Relaxed structures: amorphous Ge20Ga15Se35Te30

A learned potential made each cell by melting and quenching, and DFT then relaxed it at 0 K.

A cell of the glass, with its volume free (Ga14Ge19Se34Te29), relaxed in r2SCAN+rVV10:
96
Lattice="14.3817 0 0 0 14.3817 0 0 0 14.3817" pbc="T T T"
Se 2.25 4.659 0.231
Se 1.515 8.795 0.257
Se 6.361 5.19 0.578
Se 11.896 9.215 0.788
Ge 4.611 10.752 1.275
Ge 2.215 13.333 1.318
Te 12.174 1.877 1.374
Ga 2.057 6.775 1.38
Ga 5.752 7.278 1.537
Ge 11.655 6.901 1.623
Te 8.003 1.308 1.837
Te 1.605 1.289 2.014
Te 6.738 11.688 2.661
Ge 4.237 4.28 2.77
Te 14.288 6.269 2.923
Se 7.633 7.745 2.906
Ge 13.713 0.149 3.042
Se 3.873 6.899 2.995
Ge 10.232 1.548 3.072
Te 13.52 10.795 3.145
Te 2.457 11.326 3.106
Se 4.701 0.684 3.668
Ga 6.719 1.901 4.038
Ga 6.855 9.532 4.237
Te 10.534 3.783 4.343
Se 6.434 4.298 4.337
Ge 13.686 8.373 4.308
Te 10.893 10.829 4.279
Se 2.427 4.009 4.41
Te 11.07 7.999 4.359
Se 10.741 14.01 4.457
Ge 4.732 12.317 4.699
Ga 3.303 1.939 5.127
Te 13.72 2.009 5.134
Te 0.608 12.543 5.084
Se 4.743 9.707 5.467
Se 7.936 0.891 5.957
Se 8.344 9.95 6.141
Se 0.45 8.672 6.326
Ge 12.204 0.135 6.421
Te 1.414 0.693 6.532
Ga 9.325 2.87 6.462
Ga 5.819 4.405 6.667
Se 12.037 5.651 6.98
Te 8.444 7.033 6.996
Se 4.507 2.389 7.236
Ga 6.211 10.592 7.213
Te 1.383 4.496 7.362
Se 5.164 12.823 7.442
Se 4.603 6.326 7.465
Ga 14.286 6.602 7.468
Ga 6.138 0.636 7.567
Se 8.016 4.404 7.826
Se 10.944 1.831 7.928
Se 12.015 10.577 8.395
Ga 12.284 3.79 8.589
Ge 6.403 7.306 8.642
Se 9.248 13.012 8.72
Ge 11.261 7.178 8.964
Te 1.719 10.767 9.039
Se 6.165 9.537 9.329
Te 0.214 3.571 9.688
Se 13.778 7.279 9.778
Ga 13.814 9.694 9.784
Se 6.609 1.266 9.901
Ge 11.166 12.195 9.863
Se 3.865 3.796 10.045
Te 10.528 4.848 10.307
Te 13.061 13.916 10.267
Ge 8.338 14.157 10.611
Te 2.289 0.421 10.901
Te 6.914 6.263 11.005
Se 2.811 7.083 11.21
Te 3.433 10.75 11.206
Ga 4.362 1.9 11.356
Se 9.612 1.563 11.528
Ge 4.499 5.494 11.523
Te 9.88 8.126 11.83
Ge 11.763 0.769 12.148
Se 13.459 10.246 12.108
Te 7.717 12.291 12.285
Te 10.425 11.603 12.394
Se 13.221 2.653 12.503
Ge 2.633 12.856 12.529
Ge 11.76 4.568 12.609
Ge 12.233 8.41 12.982
Ga 3.18 8.607 12.987
Se 13.305 6.251 13.352
Se 5.085 2.195 13.584
Ge 4.472 4.491 13.739
Se 0.797 12.47 13.99
Se 5.445 8.965 14.053
Te 9.707 4.114 14.162
Te 9.236 6.858 14.168
Te 4.56 13.203 14.369
Te 11.475 13.827 14.374

A cell of the glass, with its volume free (Ga16Ge20Se35Te30), relaxed in r2SCAN+rVV10:
101
Lattice="14.6562 0 0 0 14.6562 0 0 0 14.6562" pbc="T T T"
Te 9.283 4.297 0.032
Te 6.646 8.568 0.464
Ge 6.892 3.2 0.64
Ge 4.625 10.197 0.637
Te 0.987 5.55 0.826
Se 1.318 13.099 1.091
Ge 8.277 14.396 1.081
Se 10.245 0.899 1.272
Se 10.677 9.462 1.464
Ga 8.368 10.102 1.637
Te 2.335 3.265 1.735
Ga 2.333 7.58 1.715
Ga 4.902 13.239 2.072
Te 0.298 9.327 2.548
Se 13.618 1.085 2.577
Te 12.075 4.907 2.785
Ge 1.695 11.55 2.839
Se 3.732 0.461 2.94
Se 4.127 10.989 2.946
Se 6.899 3.283 3.021
Se 7.146 13.848 3.132
Ga 11.58 14.615 3.117
Se 3.943 7.045 3.365
Se 11.543 12.291 3.388
Ga 5.835 1.257 3.651
Se 7.491 10.736 3.759
Te 8.464 6.755 3.874
Ga 12.567 2.678 3.987
Ge 10.882 6.227 4.633
Se 1.289 12.966 4.685
Se 11.921 8.374 4.756
Se 10.559 1.45 4.879
Ga 2.633 5.977 5.044
Se 0.231 6.318 4.952
Te 2.824 3.345 5.075
Ga 0.433 8.799 5.139
Ge 8.315 9.03 5.153
Ga 11.915 11.838 5.645
Se 2.593 9.417 5.926
Se 4.818 12.303 5.903
Se 13.958 2.453 6.01
Ge 10.415 9.889 6.123
Te 5.836 5.335 6.268
Te 6.257 1.302 6.441
Se 13.854 10.384 6.532
Ga 1.463 11.429 6.497
Ga 13.939 4.789 6.717
Ga 11.927 1.217 6.882
Se 6.737 8.84 6.899
Ge 4.51 3.189 7.047
Te 11.319 5.24 7.037
Se 12.716 13.577 7.146
Te 2.144 0.534 7.196
Ga 6.42 11.149 7.277
Ge 4.513 14.13 7.333
Te 3.71 6.853 7.421
Ge 12.542 7.858 7.442
Se 8.492 12.428 7.415
Se 8.022 5.384 7.526
Se 10.606 9.038 8.341
Te 10.295 2.186 8.686
Se 1.925 11.672 8.843
Se 0.25 4.757 8.86
Se 4.06 3.246 9.332
Ga 2.592 5.183 9.276
Ge 13.207 12.396 9.4
Ge 1.63 13.956 9.412
Te 5.157 10.93 9.686
Ge 5.042 13.604 9.742
Ge 8.588 12.535 9.776
Ga 7.583 5.637 9.851
Te 13.782 7.65 10.088
Se 14.185 14.524 10.271
Te 7.222 14.609 10.616
Se 5.736 6.856 10.778
Te 7.611 10.412 10.921
Te 9.91 6.311 10.958
Te 10.907 12.938 10.976
Se 3.268 14.352 11.109
Te 10.762 1.126 11.192
Se 7.308 3.58 11.219
Te 13.377 3.607 11.714
Te 2.495 6.094 11.732
Ge 9.715 3.756 11.976
Ge 14.53 5.95 12.006
Ge 13.054 9.047 12.172
Te 0.265 10.841 12.183
Te 10.531 9.765 12.307
Ge 6.615 5.546 12.619
Ge 8.701 6.728 13.492
Te 13.358 7.237 14.019
Te 1.416 1.861 14.187
Te 4.877 4.468 14.222
Te 5.04 12.538 14.234
Te 13.391 2.503 14.276
Se 6.766 0.98 14.35
Se 2.865 8.925 14.432
Ga 14.414 11.979 14.384
Ge 10.754 11.188 14.512
Se 8.485 12.15 14.64
Se 12.288 12.967 14.619

A cell of the glass, with its volume free (Ga14Ge20Se34Te29), relaxed in r2SCAN+rVV10:
97
Lattice="14.263 0 0 0 14.263 0 0 0 14.263" pbc="T T T"
Se 0.17 1.501 0.108
Ge 3.657 7.723 0.226
Ge 12.502 2.926 0.584
Se 5.692 8.882 0.621
Te 7.528 2.877 0.943
Ge 4.626 0.19 1.02
Se 6.508 12.442 1.08
Ga 5.502 4.639 1.207
Se 10.05 13.711 1.514
Ga 0.145 6.156 1.626
Te 12.63 8.037 1.706
Te 3.358 3.228 1.789
Se 2.739 11.099 1.8
Ga 5.083 10.72 2.109
Ge 11.635 1.183 2.333
Te 2.532 6.953 2.529
Te 9.459 9.775 2.542
Se 13.744 3.974 2.631
Te 6.542 6.622 2.554
Ge 8.011 13.388 2.759
Ge 11.639 11.579 2.931
Te 10.223 6.011 3.342
Ga 1.908 9.456 3.301
Te 13.626 13.883 3.278
Te 6.781 1.127 3.85
Te 13.598 9.358 3.926
Te 7.797 4.709 4.154
Ge 8.491 11.486 4.189
Se 10.606 2.161 4.286
Ga 11.99 4.144 4.309
Te 6.136 10.304 4.69
Te 1.263 1.759 4.81
Se 3.289 12.729 4.913
Te 10.159 7.921 5.334
Te 3.801 2.867 5.543
Te 10.697 12.035 5.508
Ge 12.419 0.164 5.635
Te 3.093 9.628 5.659
Te 4.171 7.044 5.888
Te 1.65 5.907 6.051
Ge 5.269 12.4 6.17
Ga 1.765 13.986 6.334
Te 7.034 -0.001 6.383
Se 12.88 4.742 6.469
Ge 10.82 5.871 6.969
Se 14.045 12.731 6.989
Te 7.205 5.808 7.342
Te 9.181 3.866 7.357
Se 13.491 8.778 7.748
Ge 3.55 2.147 7.992
Ge 1.171 7.415 8.085
Se 5.491 10.966 8.156
Se 9.268 9.725 8.265
Se 3.055 14.163 8.326
Se 11.515 1.153 8.472
Se 1.456 3.357 8.66
Se 3.332 8.12 9.027
Ga 13.099 13.756 8.997
Se 5.244 2.971 9.357
Ga 7.638 11.144 9.351
Se 10.799 6.372 9.475
Ga 12.692 7.849 9.787
Se 11.965 11.743 9.882
Te 6.908 6.661 9.983
Ge 9.084 8.099 9.96
Se 8.351 13.386 9.969
Ge 3.409 4.435 10.219
Se 1.04 10.651 10.335
Te 0.508 6.327 10.429
Ge 4.382 10.989 10.515
Ga 11.124 2.029 10.667
Se 0.47 0.014 10.783
Ge 0.587 2.427 10.75
Te 8.697 2.891 10.925
Ge 1.927 8.55 10.937
Te 4.732 13.659 11.087
Se 12.877 3.575 11.323
Ga 10.299 12.711 11.289
Se 6.663 10.293 11.412
Ga 13.379 10.91 11.724
Se 2.645 2.687 11.996
Se 12.394 8.657 12.077
Ge 9.962 9.003 12.17
Ge 7.113 12.804 12.265
Se 11.088 0.391 12.513
Ge 8.267 4.578 12.897
Ga 13.438 14.129 12.962
Se 9.679 11.182 13.052
Se 2.336 9.215 13.168
Te 6.05 1.44 13.349
Se 4.483 5.75 13.344
Te 3.25 13.111 13.373
Se 0.475 5.54 13.632
Te 10.653 5.484 13.763
Se 13.591 11.93 13.819
Ga 2.447 4.273 13.879
Se 9.168 7.633 13.924

A cell of the glass, with its volume free (Ga16Ge20Se36Te31), relaxed in r2SCAN+rVV10:
103
Lattice="14.6119 0 0 0 14.6119 0 0 0 14.6119" pbc="T T T"
Te 14.142 9.78 0.222
Se 10.639 10.022 0.37
Se 6.811 9.508 0.571
Ge 3.432 13.039 0.598
Se 11.953 13.211 0.878
Ge 0.72 6.351 1.011
Ga 2.027 9.633 0.986
Ge 14.159 2.863 1.138
Se 2.782 7.416 1.338
Se 0.982 12.806 1.445
Ge 10.909 7.86 1.495
Se 7.902 5.744 1.603
Te 10.188 2.156 1.666
Ge 12.023 3.977 1.821
Ga 8.747 10.293 1.844
Ge 5.219 0.43 2.068
Te 1.544 4.18 2.089
Te 13.641 8.027 2.331
Ge 11.777 0.266 2.502
Te 8.165 12.746 2.525
Se 3.063 1.469 2.882
Se 3.134 10.655 2.895
Ga 1.28 14.542 3.03
Se 13.86 1.341 3.175
Ge 7.68 7.129 3.503
Se 9.577 8.728 3.527
Se 5.59 8.235 3.552
Te 6.769 1.993 3.782
Te 12.152 5.302 4.041
Te 4.705 13.278 4.208
Se 13.063 10.864 4.431
Se 10.741 14.294 4.552
Se 4.254 4.674 4.66
Ge 1.713 10.54 4.888
Ge 7.168 12.319 4.891
Te 1.767 13.373 5.412
Te 8.357 5.695 5.479
Se 0.93 3.04 5.646
Ga 12.161 12.758 5.631
Ge 5.72 0.67 5.719
Te 1.318 7.064 5.781
Ga 5.67 9.032 5.815
Se 7.741 10.309 5.95
Te 11.495 3.384 6.052
Ge 2.487 4.773 6.155
Ga 5.898 5.411 6.265
Se 3.974 10.789 6.378
Ge 12.882 9.951 6.616
Se 7.493 13.921 6.644
Te 11.855 7.537 6.796
Te 13.888 14.182 7.042
Ge 13.852 3.712 7.184
Se 11.007 11.339 7.34
Se 6.543 3.382 7.447
Ge 14.101 6.21 7.374
Te 3.747 0.844 7.465
Se 5.434 7.438 7.57
Se 0.256 10.22 7.816
Te 10.711 1.078 8.148
Se 2.983 4.723 8.499
Ge 4.584 2.958 8.674
Ge 4.01 10.587 8.801
Se 8.921 8.777 8.928
Ga 10.996 7.837 9.399
Te 6.506 11.141 9.424
Te 14.537 2.621 9.467
Te 3.118 8.231 9.452
Se 13.663 13.347 9.576
Se 14.43 6.583 9.689
Ga 11.676 11.84 9.665
Te 8.599 1.787 9.798
Se 7.268 5.54 9.837
Ga 14.385 8.999 9.839
Se 3.029 12.499 10.015
Ga 12.54 1.046 10.057
Te 11.503 5.373 10.233
Ge 5.5 13.501 10.505
Se 12.204 9.601 10.687
Ge 9.142 4.278 10.774
Ga 7.889 7.693 10.751
Te 9.499 12.457 10.896
Te 4.795 2.548 11.219
Se 1.58 9.281 11.37
Te 5.906 9.205 11.562
Ga 9.537 0.273 11.856
Ga 6.242 4.618 11.91
Ga 1.947 11.892 12.193
Se 11.729 1.114 12.295
Se 14.171 12.073 12.555
Se 9.141 7.653 12.821
Te 13.426 3.96 12.935
Se 8.343 3.938 12.978
Te 0.578 6.051 13.021
Ge 8.228 10.134 13.107
Te 6.156 12.803 13.091
Se 2.808 14.284 13.059
Te 5.087 6.576 13.199
Te 7.596 0.497 13.609
Te 0.749 1.262 13.624
Se 3.363 10.858 13.906
Ga 7.305 7.218 14.437
Ga 14.044 13.677 14.368
Te 11.541 5.608 14.457

A cell of the glass, with its volume free (Ga14Ge20Se34Te29), relaxed in r2SCAN+rVV10:
97
Lattice="14.3215 0 0 0 14.3215 0 0 0 14.3215" pbc="T T T"
Te 1.454 13.263 0.239
Se 12.267 3.81 0.302
Se 8.308 4.719 0.421
Te 8.382 8.515 0.385
Ge 10.648 9.846 0.374
Se 11.747 7.545 0.526
Se 4.966 7.814 0.461
Ge 8.515 0.51 0.658
Se 12.21 0.018 0.874
Se 1.738 3.354 1.137
Se 1.103 8.328 1.141
Se 5.304 11.846 1.205
Se 8.704 12.63 1.454
Ga 11.409 2.043 1.848
Ga 14.035 4.046 2.005
Se 11.685 10.589 2.302
Ga 10.908 12.886 2.406
Se 9.147 1.919 2.484
Ge 2.355 13.537 2.655
Te 4.458 0.819 2.83
Ga 3.13 3.068 3.048
Te 5.079 4.872 2.957
Te 3.451 11.134 3.065
Se 13.828 6.063 3.409
Se 12.986 2.471 3.706
Te 9.896 5.154 3.705
Te 3.651 7.047 3.876
Se 8.095 8.339 4.044
Te 0.09 13.455 4.101
Ge 12.222 4.587 4.591
Te 0.671 10.852 4.744
Se 6.692 12.139 4.682
Se 11.34 13.161 4.731
Ga 1.566 5.813 4.798
Te 6.476 3.541 5.449
Ge 9.65 7.138 5.427
Te 1.966 3.307 5.453
Ga 7.443 9.97 5.65
Ge 4.396 11.841 5.716
Se 11.691 8.315 5.768
Te 3.761 0.127 5.917
Te 9.525 0.493 5.936
Ge 6.118 6.817 6.204
Se 0.91 7.388 6.554
Ge 8.023 12.815 6.659
Ga 4.265 3.616 6.842
Se 9.39 10.826 6.832
Se 12.467 4.416 6.894
Ga 12.873 6.762 7.143
Te 5.64 9.26 7.409
Te 1.727 11.073 7.386
Te 8.594 6.393 7.63
Te 7.584 1.985 7.657
Te 0.128 0.824 8.034
Se 4.53 5.753 8.023
Ge 2.562 0.004 8.284
Ga 2.283 6.494 8.343
Te 13.537 10.886 8.504
Se 6.533 13.009 8.487
Ge 8.109 9.311 8.932
Se 1.175 4.427 8.999
Te 4.292 2.039 9.055
Se 9.149 3.22 9.206
Te 10.409 13.474 9.315
Se 12.64 7.02 9.561
Ge 8.272 11.795 9.844
Se 2.211 8.206 10.047
Ga 14.114 8.948 10.118
Te 2.818 12.54 10.162
Ga 13.984 1.39 10.534
Ga 13.644 5.017 10.505
Se 12.276 3.133 10.631
Ge 2.703 3.417 10.612
Te 10.548 9.477 10.836
Te 6.529 8.083 11.057
Te 8.074 2.061 11.431
Ge 11.338 13.284 11.66
Se 9.918 5.77 11.759
Se 13.599 13.676 11.817
Te 4.186 5.074 11.95
Te 4.873 13.756 11.888
Se 1.507 2.014 11.991
Ge 2.345 6.862 12.118
Ge 8.854 7.951 12.143
Se 13.951 9.835 12.311
Se 7.971 12.067 12.304
Ge 7.643 4.679 12.374
Se 3.389 10.33 12.534
Se 0.266 5.756 12.697
Ge 10.222 11.331 12.681
Te 10.332 1.067 13.084
Ge 6.015 9.733 13.418
Ga 13.844 7.937 13.673
Ge 3.739 12.377 13.805
Te 6.306 1.336 13.956
Ge 2.894 8.438 13.962
Ga 10.469 5.492 14.184

A cell of the glass, with its volume free (Ga16Ge20Se36Te31), relaxed in r2SCAN+rVV10:
103
Lattice="14.5258 0 0 0 14.5258 0 0 0 14.5258" pbc="T T T"
Se 9.964 10.581 0.159
Ge 14.305 6.454 0.263
Se 6.048 2.487 0.448
Te 14.349 0.784 0.549
Se 7.314 13.697 0.484
Se 13.563 11.151 0.797
Ga 6.727 4.721 0.887
Te 1.761 8.111 0.898
Te 12.073 7.673 0.956
Se 14.259 4.225 1.178
Te 2.462 1.06 1.259
Se 8.406 8.166 1.494
Te 10.827 13.959 1.53
Ge 13.325 13.299 1.881
Te 2.77 11.717 2.097
Ge 0.667 10.164 2.206
Ge 9.966 11.633 2.318
Se 3.254 5.03 2.639
Se 5.017 8.848 2.816
Se 8.551 1.837 2.948
Ge 6.881 7.446 3.134
Se 6.72 5.081 3.257
Ge 1.332 6.314 3.323
Te 11.749 6.56 3.429
Ga 13.409 4.437 3.469
Te 7.497 11.737 3.509
Ge 9.549 4 3.734
Se 2.515 1.136 3.785
Te 6.227 1.36 3.777
Te 11.844 2.444 4.021
Se 11.209 10.508 3.988
Se 14.068 13.359 4.099
Ga 2.615 3.487 4.321
Te 14.314 9.512 4.58
Se 3.236 11.921 4.586
Ga 3.974 9.677 4.813
Se 8.377 7.893 5.049
Ga 12.014 12.558 5.051
Se 0.547 4.529 5.211
Te 1.983 8.041 5.415
Se 10.429 14.269 5.427
Ga 8.407 13.172 5.633
Ga 7.479 10.088 5.654
Te 8.449 3.845 6.233
Te 6.521 0.282 6.316
Te 4.317 3.405 6.411
Te 4.778 6.136 6.507
Ga 7.381 6.217 6.586
Ge 11.465 2.443 6.788
Se 5.377 9.642 6.823
Te 13.868 1.105 7.05
Te 11.149 8.144 6.986
Se 12.723 11.878 7.324
Se 8.496 11.41 7.433
Te 12.302 4.86 7.592
Se 3.078 0.713 7.679
Ga 10.769 10.527 7.839
Ge 5.017 12.01 7.924
Te 13.736 8.393 8.246
Te 2.181 12.467 8.179
Ga 9.857 4.93 8.349
Ge 1.274 1.783 8.75
Se 8.413 6.984 8.701
Ge 12.94 13.846 8.888
Se 1.457 4.13 9.021
Te 1.954 9.635 8.958
Se 10.509 14.354 9.454
Te 4.289 6.845 9.615
Te 8.551 3.108 9.841
Ge 3.811 3.95 9.791
Se 10.7 10.255 10.308
Se 5.367 11.52 10.328
Ge 6.81 6.417 10.524
Ge 12.594 8.641 10.57
Ge 3.258 13.455 10.644
Se 12.674 2.925 10.95
Ga 10.579 1.764 11.024
Ge 14.293 12.741 10.962
Te 0.992 0.681 11.121
Se 11.098 6.788 11.238
Ga 10.816 12.601 11.275
Te 5.752 0.66 11.46
Ga 1.551 9.828 11.497
Se 8.407 12.424 11.705
Se 7.442 8.408 11.77
Ga 5.298 9.682 11.827
Ge 7.382 4.362 11.852
Ge 12.388 4.948 12.171
Te 3.339 7.93 12.2
Te 3.124 3.804 12.398
Se 13.831 9.475 12.364
Se 0.07 5.768 12.491
Ge 5.492 2.929 12.728
Te 2.13 12.049 12.726
Se 12.554 13.283 12.651
Ge 7.858 14.519 12.856
Se 9.67 1.439 13.204
Te 8.9 5.318 13.828
Ga 7.929 11.608 14.013
Se 5.786 10.389 14.138
Ga 6.802 8.144 14.233
Se 5.351 6.28 14.259
Te 11.399 4.127 14.505
